Relaxed surfaces of W (Im-3m)

Miller indices refer to the conventional cell with roughly a = 3.2 Å. A slab's termination, or an adsorbate's site, needn't be the most stable one. Unless it was free, the lattice is the bulk crystal's, which may come from another functional.

A (110) slab with F added as an adsorbate (FW24), relaxed in r2SCAN with the first 12 atoms held:
25
Lattice="3.6591 5.1747 0 -6.4034 2.5874 0 0 0 21.4622" pbc="T T F"
W 0 0 6.191
W -3.659 2.587 6.191
W -0.915 2.587 6.191
W 1.83 2.587 6.191
W -1.83 5.175 6.191
W 0.915 5.175 6.191
W -1.83 1.294 8.355
W 0.915 1.294 8.355
W -2.744 3.881 8.355
W 0 3.881 8.355
W 2.744 3.881 8.355
W -0.915 6.468 8.355
W -3.662 2.598 10.624
W -0.915 2.587 10.6
W -4.571 5.164 10.624
W -1.827 5.176 10.61
W 0.915 5.175 10.581
W 3.657 5.173 10.61
W -1.829 1.299 12.747
W 0 3.875 12.747
W 2.756 3.939 12.737
W -0.926 6.411 12.737
W 0.901 1.334 12.841
W -2.73 3.841 12.841
F -4.116 3.881 14.451

A (110) slab with F added as an adsorbate (FW24), relaxed in r2SCAN with the first 12 atoms held:
25
Lattice="3.6591 5.1747 0 -6.4034 2.5874 0 0 0 21.4622" pbc="T T F"
W 0 0 6.191
W -3.659 2.587 6.191
W -0.915 2.587 6.191
W 1.83 2.587 6.191
W -1.83 5.175 6.191
W 0.915 5.175 6.191
W -1.83 1.294 8.355
W 0.915 1.294 8.355
W -2.744 3.881 8.355
W 0 3.881 8.355
W 2.744 3.881 8.355
W -0.915 6.468 8.355
W -6.401 2.586 10.596
W -3.684 2.605 10.618
W -0.89 2.569 10.618
W 1.827 2.589 10.596
W -1.828 5.171 10.597
W 0.913 5.179 10.597
W -1.847 1.288 12.741
W -2.727 3.886 12.741
W 0.007 3.896 12.75
W 2.744 3.881 12.728
W -0.922 6.454 12.75
W 0.915 1.294 13.053
F 0.915 1.294 14.927

A (110) slab with F added as an adsorbate (FW24), relaxed in r2SCAN with the first 12 atoms held:
25
Lattice="3.6591 5.1747 0 -6.4034 2.5874 0 0 0 21.4622" pbc="T T F"
W 0 0 6.191
W -3.659 2.587 6.191
W -0.915 2.587 6.191
W 1.83 2.587 6.191
W -1.83 5.175 6.191
W 0.915 5.175 6.191
W -1.83 1.294 8.355
W 0.915 1.294 8.355
W -2.744 3.881 8.355
W 0 3.881 8.355
W 2.744 3.881 8.355
W -0.915 6.468 8.355
W -3.658 2.588 10.592
W -0.906 2.578 10.615
W -4.564 5.167 10.605
W -1.827 5.172 10.597
W 0.93 5.168 10.61
W -2.744 7.758 10.624
W -1.86 1.325 12.781
W -5.416 3.873 12.801
W -2.741 3.878 12.758
W 0.01 3.868 12.753
W -3.643 6.423 12.804
W -0.846 6.422 12.754
F -0.632 0.428 14.253
